Relaxed crystal structures

Cu2TiSe3 (C2/m), relaxed in r2SCAN:
{"group": "C2/m", "cell": {"a": 18.724, "b": 3.758, "c": 6.691, "beta": 95.09}, "sites": [["Cu", "4i", 0.0418, 0, 0.1635], ["Cu", "4i", 0.2898, 0, 0.5626], ["Ti", "4i", 0.3532, 0, 0.9427], ["Se", "4i", 0.0901, 0, 0.8431], ["Se", "4i", 0.2448, 0, 0.2107], ["Se", "4i", 0.4172, 0, 0.6409]]}

Ag2TiSe3 (C2/m), relaxed in r2SCAN:
{"group": "C2/m", "cell": {"a": 19.825, "b": 3.781, "c": 7.14, "beta": 86.62}, "sites": [["Ag", "4i", 0.0216, 0, 0.18], ["Ag", "4i", 0.3027, 0, 0.4966], ["Ti", "4i", 0.3483, 0, 0.9197], ["Se", "4i", 0.1097, 0, 0.8688], ["Se", "4i", 0.2364, 0, 0.1905], ["Se", "4i", 0.4201, 0, 0.6351]]}

Ag2ZrSe3 (C2/m), relaxed in r2SCAN:
{"group": "C2/m", "cell": {"a": 20.052, "b": 3.975, "c": 7.257, "beta": 89.71}, "sites": [["Ag", "4i", 0.0303, 0, 0.1736], ["Ag", "4i", 0.3008, 0, 0.5088], ["Zr", "4i", 0.3498, 0, 0.931], ["Se", "4i", 0.1033, 0, 0.8552], ["Se", "4i", 0.2385, 0, 0.1963], ["Se", "4i", 0.4209, 0, 0.6358]]}

Cu2HfSe3 (C2/m), relaxed in r2SCAN:
{"group": "C2/m", "cell": {"a": 19.151, "b": 3.855, "c": 6.842, "beta": 96.83}, "sites": [["Cu", "4i", 0.045, 0, 0.1596], ["Cu", "4i", 0.2906, 0, 0.5587], ["Hf", "4i", 0.3524, 0, 0.9525], ["Se", "4i", 0.0848, 0, 0.8328], ["Se", "4i", 0.2459, 0, 0.2153], ["Se", "4i", 0.4161, 0, 0.6451]]}

Cu2TiSe3 (C2/m), relaxed in r2SCANh:
{"group": "C2/m", "cell": {"a": 18.711, "b": 3.75, "c": 6.696, "beta": 94.67}, "sites": [["Cu", "4i", 0.041, 0, 0.1641], ["Cu", "4i", 0.2906, 0, 0.559], ["Ti", "4i", 0.353, 0, 0.9396], ["Se", "4i", 0.0914, 0, 0.8458], ["Se", "4i", 0.2441, 0, 0.2097], ["Se", "4i", 0.4175, 0, 0.6412]]}
